Relaxed structures from a DFT study of interstitial H at the coherent twin boundary on (111) in BP (F-43m)

They can include metastable forms and reference structures, such as a clean host or a free molecule. Learned potentials proposed many of the starting structures, and made any amorphous part.

A guest at one site (B168HP168, charge +1), relaxed in r2SCAN:
337
Lattice="9.6231 -5.5559 0 0 11.1118 0 0 0 36.7155" pbc="T T T"
P 9.622 -5.556 1.924
P 4.808 -2.776 1.923
P 8.016 -2.775 1.923
P 3.21 0.001 1.923
P 6.415 0 1.928
P 1.605 2.781 1.923
P 4.815 2.781 1.921
P 8.018 2.776 1.924
P -0.001 5.553 1.923
P 3.207 5.556 1.928
P 6.412 5.557 1.924
P 1.604 8.331 1.923
B 6.41 -3.701 2.573
B 9.621 -3.701 2.572
B 1.605 -0.928 2.572
B 4.811 -0.925 2.583
B 8.018 -0.926 2.583
B 3.213 1.856 2.569
B 6.415 1.852 2.583
B 1.603 4.631 2.583
B 4.811 4.631 2.583
B 8.016 4.629 2.575
B -0.001 7.403 2.573
B 3.207 7.408 2.583
P 6.404 -3.697 4.532
P 9.621 -3.696 4.531
P 4.811 -0.925 4.548
P 8.017 -0.926 4.548
P 9.622 1.84 4.532
P 3.221 1.861 4.525
P 6.415 1.851 4.548
P 1.604 4.63 4.548
P 4.81 4.631 4.548
P 8.012 4.627 4.535
P 3.206 7.408 4.548
P 1.609 10.182 4.531
B 1.619 0.935 5.148
B 8.006 -4.623 5.166
B 3.208 -1.852 5.204
B 6.414 -1.851 5.205
B 4.811 0.926 5.204
B 8.018 0.926 5.205
B -0.001 3.705 5.204
B 3.207 3.705 5.204
B 6.413 3.703 5.205
B 9.622 3.691 5.166
B 1.603 6.482 5.205
B 4.81 6.482 5.205
P 1.642 0.949 7.097
P 9.621 3.663 7.126
P 7.981 6.502 7.126
P 3.208 -1.853 7.17
P 6.412 -1.852 7.171
P 9.621 -1.85 7.17
P 4.809 0.927 7.171
P 8.017 0.924 7.171
P 3.206 3.703 7.171
P 6.411 3.702 7.169
P 1.602 6.48 7.171
P 4.807 6.482 7.171
B 9.617 5.553 7.478
B 8.021 -2.775 7.831
B 3.2 -0.003 7.83
B 6.412 0 7.834
B 9.621 0.001 7.834
B 1.597 2.774 7.83
B 4.808 2.777 7.834
B 8.012 2.779 7.831
B 3.205 5.555 7.834
B 6.412 5.551 7.831
B 1.606 8.336 7.831
B 4.81 8.333 7.834
H 0.272 0.16 8.738
P 4.811 -2.779 9.823
P 8.022 -2.772 9.825
P 3.203 -0.004 9.829
P 6.413 0 9.824
P 9.622 0.002 9.823
P 1.597 2.777 9.829
P 4.808 2.777 9.823
P 8.01 2.778 9.824
P 6.41 5.55 9.824
P 3.206 5.555 9.824
P 1.609 8.335 9.825
P 9.62 5.555 10.171
B 3.209 -1.853 10.491
B 6.413 -1.853 10.489
B 9.622 -1.849 10.491
B 4.808 0.927 10.489
B 8.018 0.926 10.489
B 3.206 3.702 10.489
B 6.411 3.703 10.49
B 9.621 3.667 10.524
B 1.601 6.482 10.489
B 4.81 6.483 10.489
B 7.985 6.5 10.524
B 1.637 0.946 10.561
P 8.008 -4.622 12.497
P 3.21 -1.852 12.456
P 6.415 -1.849 12.454
P 1.625 0.939 12.514
P 4.814 0.927 12.455
P 8.018 0.925 12.453
P 0 3.707 12.456
P 3.209 3.707 12.455
P 6.413 3.704 12.455
P 1.605 6.481 12.454
P 4.81 6.483 12.453
P 0 9.248 12.496
B 6.402 -3.695 13.121
B 1.611 -0.928 13.126
B 4.812 -0.924 13.109
B 8.019 -0.926 13.109
B 0.001 1.86 13.126
B 3.227 1.864 13.131
B 6.417 1.852 13.109
B 1.605 4.63 13.109
B 4.812 4.633 13.109
B 8.013 4.628 13.123
B 0.001 7.393 13.121
B 3.207 7.409 13.109
P 6.413 -3.7 15.083
P 1.607 -0.927 15.088
P 4.813 -0.924 15.075
P 8.019 -0.924 15.075
P 0 1.857 15.088
P 3.215 1.857 15.089
P 6.416 1.853 15.076
P 1.605 4.631 15.075
P 4.812 4.632 15.076
P 8.017 4.63 15.086
P 0.001 7.405 15.083
P 3.208 7.409 15.075
B 4.809 -2.775 15.731
B 8.017 -2.774 15.733
B 0 0.001 15.732
B 3.211 0.002 15.733
B 6.416 0.001 15.728
B 1.607 2.782 15.733
B 4.817 2.782 15.734
B 8.019 2.777 15.732
B 0 5.554 15.731
B 3.208 5.557 15.728
B 6.413 5.558 15.732
B 1.605 8.332 15.733
P 4.811 -2.776 17.695
P 8.019 -2.776 17.696
P 0.001 0.001 17.696
P 3.21 0.001 17.696
P 6.416 0.001 17.693
P 1.605 2.78 17.696
P 4.815 2.781 17.697
P 8.02 2.778 17.695
P 0.001 5.556 17.695
P 3.208 5.557 17.693
P 6.415 5.558 17.695
P 1.605 8.334 17.696
B 8.019 -4.628 18.346
B 3.208 -1.851 18.347
B 6.415 -1.85 18.346
B 1.605 0.928 18.346
B 4.813 0.928 18.346
B 8.02 0.926 18.346
B 0 3.705 18.347
B 3.209 3.706 18.346
B 6.417 3.706 18.348
B 1.604 6.482 18.346
B 4.811 6.484 18.346
B 0.001 9.26 18.346
P 8.02 -4.629 20.31
P 3.208 -1.851 20.31
P 6.415 -1.85 20.31
P 1.604 0.927 20.309
P 4.813 0.927 20.31
P 8.02 0.927 20.309
P 0 3.705 20.31
P 3.209 3.706 20.31
P 6.417 3.706 20.31
P 1.604 6.483 20.31
P 4.812 6.483 20.309
P 0.001 9.261 20.31
B 6.416 -3.703 20.961
B 1.604 -0.925 20.961
B 4.812 -0.925 20.961
B 8.019 -0.925 20.961
B 0 1.853 20.961
B 3.208 1.853 20.961
B 6.416 1.853 20.961
B 1.604 4.631 20.961
B 4.812 4.631 20.961
B 8.02 4.631 20.961
B 0 7.409 20.961
B 3.208 7.409 20.961
P 6.416 -3.703 22.924
P 1.604 -0.925 22.924
P 4.812 -0.925 22.924
P 8.019 -0.925 22.924
P 0 1.853 22.924
P 3.208 1.853 22.924
P 6.416 1.853 22.924
P 1.604 4.631 22.924
P 4.812 4.631 22.924
P 8.02 4.631 22.924
P 0 7.409 22.924
P 3.208 7.409 22.924
B 4.812 -2.777 23.576
B 8.019 -2.777 23.576
B 0 0.001 23.576
B 3.208 0.001 23.576
B 6.416 0.001 23.576
B 1.604 2.779 23.576
B 4.812 2.779 23.576
B 8.02 2.779 23.576
B 0 5.557 23.576
B 3.208 5.557 23.576
B 6.416 5.557 23.576
B 1.604 8.335 23.576
P 4.812 -2.777 25.537
P 8.019 -2.777 25.537
P 0 0.001 25.538
P 3.208 0.001 25.537
P 6.416 0.001 25.538
P 1.604 2.779 25.537
P 4.812 2.779 25.537
P 8.02 2.779 25.537
P 0 5.557 25.537
P 3.208 5.557 25.538
P 6.416 5.557 25.537
P 1.604 8.335 25.537
B 8.019 -4.629 26.191
B 3.208 -1.851 26.191
B 6.415 -1.851 26.191
B 1.604 0.927 26.191
B 4.812 0.927 26.191
B 8.019 0.927 26.191
B 0 3.705 26.191
B 3.208 3.705 26.191
B 6.415 3.705 26.191
B 1.604 6.483 26.191
B 4.812 6.483 26.191
B 0 9.261 26.191
P 8.019 -4.629 28.177
P 3.208 -1.851 28.177
P 6.415 -1.851 28.177
P 1.604 0.927 28.177
P 4.811 0.927 28.177
P 8.019 0.927 28.177
P 0 3.705 28.177
P 3.208 3.705 28.177
P 6.415 3.705 28.177
P 1.604 6.483 28.177
P 4.811 6.483 28.177
P 0 9.261 28.177
B 4.811 -2.777 28.835
B 8.019 -2.777 28.835
B 0 0.001 28.835
B 3.208 0.001 28.835
B 6.415 0.001 28.835
B 1.604 2.779 28.835
B 4.811 2.779 28.835
B 8.019 2.779 28.835
B 0 5.557 28.835
B 3.208 5.557 28.835
B 6.415 5.557 28.835
B 1.604 8.335 28.835
P 4.811 -2.777 30.794
P 8.019 -2.777 30.794
P 0 0.001 30.794
P 3.207 0.001 30.794
P 6.415 0.001 30.794
P 1.604 2.779 30.794
P 4.811 2.779 30.794
P 8.019 2.779 30.794
P 0 5.557 30.794
P 3.207 5.557 30.794
P 6.415 5.557 30.794
P 1.603 8.335 30.794
B 6.415 -3.703 31.447
B 1.603 -0.925 31.447
B 4.811 -0.925 31.447
B 8.019 -0.925 31.447
B 0 1.853 31.447
B 3.208 1.853 31.447
B 6.415 1.853 31.447
B 1.604 4.631 31.447
B 4.811 4.631 31.447
B 8.019 4.631 31.447
B 0 7.409 31.447
B 3.207 7.409 31.447
P 6.415 -3.703 33.409
P 1.603 -0.925 33.409
P 4.811 -0.925 33.408
P 8.019 -0.925 33.409
P -0.001 1.852 33.409
P 3.207 1.853 33.409
P 6.415 1.853 33.409
P 1.603 4.63 33.408
P 4.811 4.631 33.409
P 8.019 4.631 33.408
P -0.001 7.408 33.409
P 3.207 7.408 33.409
B 8.019 -4.629 34.062
B 3.207 -1.851 34.061
B 6.415 -1.851 34.062
B 1.604 0.927 34.062
B 4.812 0.927 34.062
B 8.019 0.926 34.062
B 0 3.704 34.061
B 3.208 3.705 34.062
B 6.416 3.705 34.061
B 1.604 6.482 34.062
B 4.811 6.483 34.062
B 0 9.26 34.062
P 8.018 -4.629 36.024
P 3.207 -1.851 36.023
P 6.414 -1.851 36.024
P 1.604 0.927 36.024
P 4.812 0.927 36.024
P 8.019 0.926 36.025
P -0.001 3.704 36.023
P 3.208 3.705 36.024
P 6.416 3.705 36.022
P 1.603 6.481 36.024
P 4.81 6.483 36.025
P -0.001 9.26 36.024
B 4.809 -2.776 36.677
B 8.018 -2.776 36.677
B -0.001 0.001 36.678
B 3.208 0.001 36.677
B 6.415 0.001 36.68
B 1.604 2.78 36.677
B 4.813 2.78 36.676
B 8.018 2.778 36.678
B -0.001 5.555 36.677
B 3.207 5.557 36.68
B 6.414 5.557 36.678
B 1.604 8.333 36.677

A guest at one site (B168HP168, charge +1), relaxed in r2SCAN:
337
Lattice="9.6231 -5.5559 0 0 11.1118 0 0 0 36.7155" pbc="T T T"
P 9.353 -5.399 1.827
P 4.808 -2.775 1.936
P 7.981 -2.733 1.929
P 3.258 0.012 1.934
P 6.422 0.014 1.937
P 9.619 0.008 1.937
P 1.596 2.784 1.93
P 4.804 2.78 1.937
P 8.012 2.784 1.93
P 3.2 5.546 1.937
P 6.358 5.569 1.929
P 1.62 8.287 1.934
B 6.402 -3.695 2.598
B 9.583 -3.641 2.59
B 4.841 -0.927 2.604
B 8.015 -0.9 2.602
B 3.199 1.855 2.604
B 6.41 1.86 2.599
B 9.617 1.86 2.604
B 1.596 4.633 2.599
B 4.788 4.623 2.602
B 7.946 4.636 2.59
B 3.225 7.386 2.604
B 1.868 -1.077 2.701
H 0.752 -0.432 2.705
P 6.417 -3.704 4.564
P 9.621 -3.711 4.56
P 1.664 -0.959 4.635
P 4.833 -0.928 4.572
P 8.028 -0.926 4.566
P 3.216 1.851 4.566
P 6.423 1.851 4.563
P 1.61 4.626 4.563
P 4.817 4.625 4.565
P 8.026 4.638 4.56
P 0.006 7.403 4.566
P 3.221 7.393 4.572
B 8.021 -4.629 5.219
B 6.43 -1.854 5.223
B 1.617 0.921 5.212
B 4.821 0.925 5.221
B 8.026 0.925 5.221
B 0.009 3.7 5.217
B 3.214 3.702 5.221
B 6.425 3.7 5.217
B 1.611 6.477 5.221
B 4.822 6.473 5.223
B 0.013 9.253 5.212
B 3.258 -1.879 5.257
P 8.026 -4.632 7.184
P 3.23 -1.863 7.207
P 6.427 -1.855 7.187
P 1.611 0.923 7.183
P 4.82 0.924 7.184
P 8.027 0.923 7.184
P 0.008 3.699 7.182
P 3.215 3.701 7.184
P 6.425 3.701 7.182
P 1.611 6.478 7.184
P 4.821 6.476 7.187
P 0.008 9.257 7.183
B 8.029 -2.781 7.839
B 0.007 -0.003 7.836
B 3.218 -0.003 7.839
B 6.424 -0.003 7.839
B 1.612 2.775 7.837
B 4.82 2.776 7.837
B 8.027 2.774 7.837
B 0.008 5.552 7.837
B 3.216 5.552 7.839
B 6.424 5.551 7.839
B 1.613 8.329 7.839
B 4.83 -2.787 7.851
P 4.823 -2.783 9.833
P 8.028 -2.781 9.827
P 0.007 -0.003 9.825
P 3.215 -0.002 9.827
P 6.423 -0.003 9.827
P 1.611 2.775 9.825
P 4.82 2.776 9.825
P 8.027 2.775 9.825
P 0.007 5.552 9.825
P 3.215 5.553 9.827
P 6.424 5.553 9.827
P 1.611 8.331 9.827
B 8.027 -4.633 10.483
B 3.216 -1.855 10.484
B 6.425 -1.854 10.486
B 1.611 0.923 10.483
B 4.819 0.924 10.483
B 8.027 0.923 10.483
B 0.008 3.701 10.483
B 3.215 3.701 10.483
B 6.423 3.701 10.483
B 1.611 6.479 10.483
B 4.819 6.477 10.486
B 0.007 9.257 10.483
P 8.026 -4.632 12.446
P 3.214 -1.854 12.446
P 6.423 -1.854 12.447
P 1.61 0.924 12.445
P 4.818 0.924 12.445
P 8.026 0.924 12.445
P 0.007 3.702 12.445
P 3.214 3.702 12.445
P 6.422 3.702 12.445
P 1.61 6.48 12.445
P 4.818 6.479 12.447
P 0.006 9.258 12.445
B 6.422 -3.706 13.098
B 1.61 -0.928 13.098
B 4.818 -0.928 13.098
B 8.026 -0.928 13.098
B 0.006 1.85 13.098
B 3.214 1.85 13.097
B 6.422 1.85 13.098
B 1.61 4.628 13.098
B 4.818 4.627 13.098
B 8.025 4.628 13.098
B 0.006 7.406 13.097
B 3.214 7.406 13.098
P 6.42 -3.705 15.062
P 1.609 -0.927 15.062
P 4.816 -0.927 15.062
P 8.025 -0.927 15.062
P 0.005 1.851 15.062
P 3.212 1.851 15.062
P 6.42 1.851 15.062
P 1.609 4.629 15.062
P 4.816 4.628 15.062
P 8.024 4.629 15.062
P 0.005 7.407 15.062
P 3.212 7.407 15.062
B 4.816 -2.779 15.715
B 8.024 -2.779 15.715
B 0.004 -0.001 15.715
B 3.212 -0.001 15.715
B 6.42 -0.001 15.715
B 1.608 2.777 15.715
B 4.816 2.777 15.715
B 8.024 2.777 15.715
B 0.005 5.555 15.715
B 3.212 5.555 15.715
B 6.42 5.555 15.715
B 1.608 8.333 15.715
P 4.815 -2.778 17.679
P 8.023 -2.778 17.679
P 0.003 0 17.679
P 3.211 0 17.679
P 6.419 0 17.679
P 1.607 2.778 17.679
P 4.815 2.777 17.679
P 8.023 2.778 17.679
P 0.003 5.556 17.679
P 3.211 5.556 17.679
P 6.419 5.556 17.679
P 1.607 8.334 17.679
B 8.022 -4.63 18.332
B 3.211 -1.852 18.332
B 6.418 -1.852 18.332
B 1.607 0.926 18.332
B 4.815 0.926 18.332
B 8.022 0.926 18.332
B 0.003 3.704 18.332
B 3.211 3.704 18.332
B 6.418 3.704 18.332
B 1.607 6.482 18.332
B 4.815 6.482 18.332
B 0.003 9.26 18.332
P 8.021 -4.629 20.296
P 3.209 -1.851 20.296
P 6.417 -1.851 20.296
P 1.606 0.927 20.296
P 4.813 0.926 20.296
P 8.021 0.927 20.296
P 0.002 3.704 20.296
P 3.209 3.704 20.296
P 6.417 3.704 20.296
P 1.606 6.482 20.296
P 4.813 6.482 20.296
P 0.002 9.26 20.296
B 6.417 -3.703 20.95
B 1.605 -0.925 20.95
B 4.813 -0.925 20.95
B 8.021 -0.925 20.95
B 0.001 1.853 20.95
B 3.209 1.853 20.95
B 6.417 1.853 20.95
B 1.605 4.631 20.95
B 4.813 4.631 20.95
B 8.021 4.631 20.95
B 0.001 7.409 20.95
B 3.209 7.409 20.95
P 6.416 -3.703 22.913
P 1.604 -0.925 22.913
P 4.812 -0.925 22.913
P 8.02 -0.925 22.913
P 0 1.853 22.913
P 3.208 1.853 22.913
P 6.416 1.853 22.913
P 1.604 4.631 22.913
P 4.812 4.631 22.913
P 8.02 4.631 22.913
P 0 7.409 22.913
P 3.208 7.409 22.913
B 4.811 -2.777 23.567
B 8.019 -2.776 23.567
B 0 0.001 23.567
B 3.208 0.001 23.567
B 6.415 0.001 23.567
B 1.604 2.779 23.567
B 4.811 2.779 23.567
B 8.019 2.779 23.567
B 0 5.557 23.567
B 3.208 5.557 23.567
B 6.415 5.557 23.567
B 1.604 8.335 23.567
P 9.622 -5.554 25.529
P 4.81 -2.776 25.529
P 8.018 -2.776 25.529
P 3.206 0.002 25.529
P 6.414 0.002 25.529
P 9.622 0.002 25.529
P 1.603 2.78 25.529
P 4.81 2.78 25.529
P 8.018 2.78 25.529
P 3.206 5.558 25.529
P 6.414 5.558 25.529
P 1.603 8.336 25.529
B 8.018 -4.628 26.185
B 3.206 -1.85 26.185
B 6.414 -1.85 26.185
B 9.622 -1.85 26.185
B 1.602 0.928 26.185
B 4.81 0.928 26.185
B 8.018 0.928 26.185
B 3.206 3.706 26.185
B 6.414 3.706 26.185
B 9.621 3.706 26.185
B 1.602 6.484 26.185
B 4.81 6.484 26.185
P 8.016 -4.627 28.172
P 3.204 -1.849 28.171
P 6.412 -1.849 28.171
P 9.62 -1.849 28.172
P 1.601 0.929 28.171
P 4.808 0.929 28.171
P 8.016 0.929 28.171
P 3.204 3.707 28.171
P 6.412 3.707 28.172
P 9.62 3.707 28.171
P 1.601 6.485 28.171
P 4.808 6.485 28.171
B 9.62 -5.553 28.831
B 4.808 -2.775 28.831
B 8.016 -2.775 28.831
B 3.204 0.003 28.831
B 6.412 0.003 28.831
B 9.62 0.004 28.831
B 1.601 2.781 28.831
B 4.808 2.781 28.831
B 8.016 2.781 28.831
B 3.204 5.559 28.831
B 6.412 5.559 28.831
B 1.6 8.337 28.831
P 9.619 -5.552 30.791
P 4.806 -2.774 30.791
P 8.015 -2.774 30.791
P 3.203 0.004 30.791
P 6.411 0.004 30.791
P 9.619 0.004 30.791
P 1.599 2.782 30.791
P 4.807 2.782 30.792
P 8.014 2.782 30.791
P 3.203 5.56 30.791
P 6.411 5.56 30.791
P 1.599 8.338 30.791
B 6.41 -3.7 31.444
B 9.619 -3.7 31.446
B 1.599 -0.922 31.446
B 4.806 -0.921 31.445
B 8.015 -0.921 31.446
B 3.203 1.856 31.446
B 6.41 1.856 31.446
B 9.618 1.857 31.446
B 1.599 4.634 31.446
B 4.807 4.634 31.446
B 8.015 4.634 31.446
B 3.202 7.412 31.445
P 6.405 -3.697 33.407
P 9.619 -3.697 33.409
P 1.599 -0.922 33.409
P 4.805 -0.92 33.407
P 8.013 -0.92 33.408
P 3.203 1.857 33.409
P 6.409 1.857 33.409
P 9.617 1.856 33.409
P 1.598 4.635 33.409
P 4.805 4.635 33.408
P 8.012 4.633 33.409
P 3.201 7.413 33.407
B 8.012 -4.624 34.054
B 3.203 -1.847 34.064
B 6.408 -1.845 34.062
B 9.617 -1.846 34.065
B 1.599 0.93 34.065
B 4.805 0.931 34.065
B 8.013 0.931 34.065
B 3.201 3.709 34.065
B 6.408 3.709 34.065
B 9.619 3.709 34.065
B 1.598 6.487 34.065
B 4.803 6.487 34.062
P 7.988 -4.61 36.016
P 3.205 -1.849 36.027
P 6.404 -1.841 36.024
P 9.616 -1.843 36.028
P 1.606 0.938 36.029
P 4.807 0.933 36.028
P 8.012 0.93 36.028
P 3.202 3.71 36.028
P 6.405 3.708 36.028
P 9.615 3.698 36.029
P 1.597 6.485 36.028
P 4.797 6.489 36.024
B 9.615 -5.55 36.647
B 4.807 -2.774 36.687
B 8.006 -2.76 36.682
B 3.204 -0.001 36.686
B 6.41 0.008 36.688
B 9.616 0.007 36.688
B 1.597 2.787 36.685
B 4.803 2.783 36.688
B 8.009 2.782 36.685
B 3.199 5.559 36.688
B 6.395 5.561 36.682
B 1.604 8.34 36.686

A guest at one site (B168HP168, charge +1), relaxed in r2SCAN:
337
Lattice="9.6231 -5.5559 0 0 11.1118 0 0 0 36.7155" pbc="T T T"
H 0.331 0.188 0.868
P 3.201 0.007 1.947
P 6.413 -0.001 1.943
P 9.621 -0.003 1.942
P 1.606 2.77 1.947
P 4.811 2.778 1.942
P 8.022 2.769 1.941
P 3.205 5.555 1.943
P 6.408 5.564 1.941
P 4.807 8.335 1.942
P 8.012 -2.781 1.95
P 1.597 8.331 1.95
P 9.621 5.556 2.283
B 6.411 -3.702 2.606
B 4.807 -0.926 2.601
B 8.018 -0.926 2.604
B 9.622 1.848 2.606
B 3.209 1.853 2.607
B 6.413 1.852 2.602
B 1.6 4.627 2.601
B 4.81 4.629 2.602
B 7.986 4.611 2.624
B 3.206 7.408 2.604
B 9.62 -3.666 2.667
B 1.634 10.165 2.668
P 6.413 -3.702 4.573
P 1.622 -0.935 4.627
P 4.813 -0.925 4.571
P 8.018 -0.923 4.572
P 0 1.873 4.626
P 3.21 1.854 4.574
P 6.415 1.851 4.569
P 1.605 4.632 4.571
P 4.81 4.631 4.569
P 8.014 4.627 4.605
P 0 7.406 4.573
P 3.209 7.407 4.572
B 8.014 -4.624 5.242
B 3.225 -1.861 5.245
B 6.417 -1.85 5.226
B 1.611 0.931 5.246
B 4.812 0.926 5.226
B 8.018 0.928 5.227
B 0.001 3.725 5.245
B 3.208 3.705 5.226
B 6.405 3.699 5.233
B 1.605 6.483 5.226
B 4.812 6.481 5.227
B 0.002 9.253 5.242
P 8.016 -4.628 7.202
P 3.214 -1.854 7.203
P 6.416 -1.85 7.192
P 1.608 0.929 7.205
P 4.813 0.927 7.191
P 8.019 0.927 7.192
P 0.001 3.712 7.203
P 3.208 3.706 7.191
P 6.414 3.704 7.196
P 1.605 6.483 7.192
P 4.812 6.482 7.192
P 0 9.257 7.202
B 8.019 -2.774 7.849
B 0.001 0.001 7.849
B 6.416 0.001 7.846
B 4.81 2.778 7.846
B 8.018 2.777 7.849
B 3.208 5.557 7.846
B 6.413 5.556 7.849
B 1.607 8.333 7.849
B 4.816 -2.779 7.851
B 3.212 0 7.851
B 1.605 2.783 7.851
B 0 5.562 7.851
P 4.814 -2.778 9.836
P 8.02 -2.776 9.836
P 0.001 0.001 9.836
P 3.21 0.001 9.836
P 6.416 0.001 9.833
P 1.605 2.781 9.836
P 4.812 2.779 9.834
P 8.019 2.778 9.836
P 0.001 5.559 9.836
P 3.208 5.557 9.833
P 6.415 5.556 9.836
P 1.605 8.334 9.836
B 8.019 -4.629 10.491
B 3.209 -1.852 10.492
B 6.416 -1.85 10.492
B 1.605 0.927 10.491
B 4.813 0.927 10.491
B 8.019 0.927 10.492
B 0.001 3.706 10.492
B 3.209 3.706 10.491
B 6.415 3.705 10.492
B 1.605 6.483 10.492
B 4.812 6.482 10.492
B 0 9.26 10.491
P 8.02 -4.629 12.452
P 3.209 -1.851 12.452
P 6.416 -1.851 12.452
P 1.605 0.927 12.452
P 4.813 0.927 12.452
P 8.02 0.927 12.453
P 0.001 3.705 12.452
P 3.209 3.705 12.452
P 6.416 3.705 12.452
P 1.605 6.483 12.452
P 4.812 6.483 12.453
P 0.001 9.261 12.452
B 6.416 -3.703 13.103
B 1.604 -0.925 13.103
B 4.812 -0.925 13.104
B 8.02 -0.925 13.104
B 0 1.853 13.103
B 3.208 1.853 13.103
B 6.416 1.853 13.104
B 1.605 4.631 13.104
B 4.812 4.631 13.104
B 8.02 4.631 13.103
B 0 7.409 13.103
B 3.208 7.409 13.104
P 6.416 -3.703 15.066
P 1.604 -0.925 15.066
P 4.812 -0.925 15.066
P 8.02 -0.925 15.067
P 0 1.853 15.066
P 3.208 1.853 15.066
P 6.416 1.853 15.067
P 1.604 4.631 15.066
P 4.812 4.631 15.067
P 8.02 4.631 15.066
P 0 7.409 15.066
P 3.208 7.409 15.067
B 4.812 -2.777 15.718
B 8.02 -2.777 15.718
B 0 0.001 15.718
B 3.208 0.001 15.718
B 6.416 0.001 15.718
B 1.604 2.779 15.718
B 4.812 2.779 15.718
B 8.02 2.779 15.718
B 0 5.557 15.718
B 3.208 5.557 15.718
B 6.416 5.557 15.718
B 1.604 8.335 15.718
P 4.812 -2.777 17.681
P 8.02 -2.777 17.681
P 0 0.001 17.681
P 3.208 0.001 17.681
P 6.416 0.001 17.681
P 1.604 2.779 17.681
P 4.812 2.779 17.681
P 8.02 2.779 17.681
P 0 5.557 17.681
P 3.208 5.557 17.681
P 6.416 5.557 17.681
P 1.604 8.335 17.681
B 8.019 -4.629 18.333
B 3.208 -1.851 18.333
B 6.416 -1.851 18.333
B 1.604 0.927 18.333
B 4.812 0.927 18.333
B 8.019 0.927 18.333
B 0 3.705 18.333
B 3.208 3.705 18.333
B 6.416 3.705 18.333
B 1.604 6.483 18.333
B 4.812 6.483 18.333
B 0 9.261 18.333
P 8.019 -4.629 20.296
P 3.208 -1.851 20.296
P 6.416 -1.851 20.296
P 1.604 0.927 20.296
P 4.812 0.927 20.296
P 8.019 0.927 20.296
P 0 3.705 20.296
P 3.208 3.705 20.296
P 6.416 3.705 20.296
P 1.604 6.483 20.296
P 4.812 6.483 20.296
P 0 9.261 20.296
B 6.415 -3.703 20.949
B 1.604 -0.925 20.949
B 4.812 -0.925 20.949
B 8.019 -0.925 20.949
B 0 1.853 20.949
B 3.208 1.853 20.949
B 6.415 1.853 20.949
B 1.604 4.631 20.949
B 4.812 4.631 20.949
B 8.019 4.631 20.949
B 0 7.409 20.949
B 3.208 7.409 20.949
P 6.415 -3.703 22.911
P 1.604 -0.925 22.911
P 4.812 -0.925 22.911
P 8.019 -0.925 22.911
P 0 1.853 22.911
P 3.208 1.853 22.911
P 6.415 1.853 22.911
P 1.604 4.631 22.911
P 4.812 4.631 22.911
P 8.019 4.631 22.911
P 0 7.409 22.911
P 3.208 7.409 22.911
B 4.811 -2.777 23.564
B 8.019 -2.777 23.564
B 0 0.001 23.564
B 3.208 0.001 23.564
B 6.415 0.001 23.564
B 1.604 2.779 23.564
B 4.811 2.779 23.564
B 8.019 2.779 23.564
B 0 5.557 23.564
B 3.208 5.557 23.564
B 6.415 5.557 23.564
B 1.604 8.335 23.564
P 4.811 -2.777 25.525
P 8.019 -2.777 25.525
P 0 0.001 25.525
P 3.208 0.001 25.525
P 6.415 0.001 25.525
P 1.604 2.779 25.525
P 4.812 2.779 25.525
P 8.019 2.779 25.525
P 0 5.557 25.525
P 3.208 5.557 25.525
P 6.415 5.557 25.525
P 1.604 8.334 25.525
B 8.019 -4.629 26.18
B 3.207 -1.851 26.179
B 6.415 -1.851 26.18
B 1.604 0.927 26.18
B 4.812 0.927 26.179
B 8.019 0.926 26.18
B 0 3.704 26.179
B 3.208 3.705 26.179
B 6.416 3.705 26.179
B 1.604 6.482 26.18
B 4.811 6.483 26.18
B 0 9.26 26.18
P 8.018 -4.629 28.165
P 3.207 -1.851 28.164
P 6.414 -1.851 28.165
P 1.604 0.927 28.166
P 4.812 0.927 28.165
P 8.019 0.926 28.165
P -0.001 3.704 28.164
P 3.208 3.705 28.165
P 6.416 3.705 28.163
P 1.603 6.481 28.165
P 4.81 6.483 28.165
P 0 9.26 28.165
B 4.81 -2.777 28.824
B 8.018 -2.776 28.823
B -0.001 0.001 28.824
B 3.209 0.001 28.823
B 6.415 0.001 28.826
B 1.604 2.78 28.823
B 4.814 2.78 28.822
B 8.019 2.778 28.824
B 0 5.555 28.824
B 3.207 5.557 28.826
B 6.414 5.557 28.824
B 1.604 8.333 28.823
P 9.622 -5.556 30.782
P 4.808 -2.776 30.782
P 8.016 -2.775 30.781
P 3.21 0.001 30.781
P 6.415 0 30.786
P 1.605 2.781 30.781
P 4.815 2.781 30.779
P 8.018 2.776 30.783
P -0.001 5.553 30.782
P 3.207 5.556 30.786
P 6.413 5.557 30.783
P 1.604 8.331 30.781
B 6.411 -3.701 31.432
B 9.621 -3.7 31.43
B 4.812 -0.926 31.442
B 8.018 -0.925 31.441
B 3.214 1.856 31.427
B 6.415 1.852 31.441
B 1.603 4.631 31.442
B 4.811 4.631 31.441
B 8.017 4.629 31.434
B -0.001 7.404 31.432
B 3.207 7.408 31.441
B 1.605 10.184 31.43
P 6.405 -3.698 33.391
P 9.621 -3.696 33.388
P 4.811 -0.926 33.407
P 8.017 -0.926 33.406
P 9.622 1.841 33.391
P 3.222 1.861 33.383
P 6.415 1.851 33.406
P 1.603 4.631 33.407
P 4.81 4.631 33.406
P 8.013 4.627 33.394
P 3.206 7.407 33.406
P 1.609 10.181 33.388
B 8.008 -4.624 34.027
B 1.619 0.936 34.003
B 9.622 3.692 34.027
B 3.208 -1.853 34.061
B 6.415 -1.852 34.065
B 9.622 -1.85 34.061
B 4.811 0.926 34.063
B 8.018 0.926 34.063
B 3.206 3.705 34.063
B 6.413 3.703 34.062
B 1.603 6.483 34.065
B 4.81 6.482 34.063
P 1.641 0.949 35.948
P 6.414 -1.853 36.033
P 9.621 -1.849 36.028
P 4.809 0.925 36.031
P 8.016 0.924 36.03
P 3.205 3.703 36.031
P 6.41 3.702 36.027
P 9.621 3.664 35.987
P 1.602 6.482 36.033
P 4.807 6.482 36.03
P 7.983 6.502 35.987
P 3.208 9.258 36.028
B 9.617 5.553 36.351
B 8.026 -2.776 36.693
B 3.199 -0.006 36.685
B 6.413 -0.001 36.692
B 9.621 0.001 36.692
B 1.593 2.774 36.685
B 4.807 2.776 36.692
B 8.011 2.78 36.688
B 6.412 5.55 36.688
B 3.205 5.556 36.692
B 1.608 8.34 36.693
B 4.811 8.333 36.692
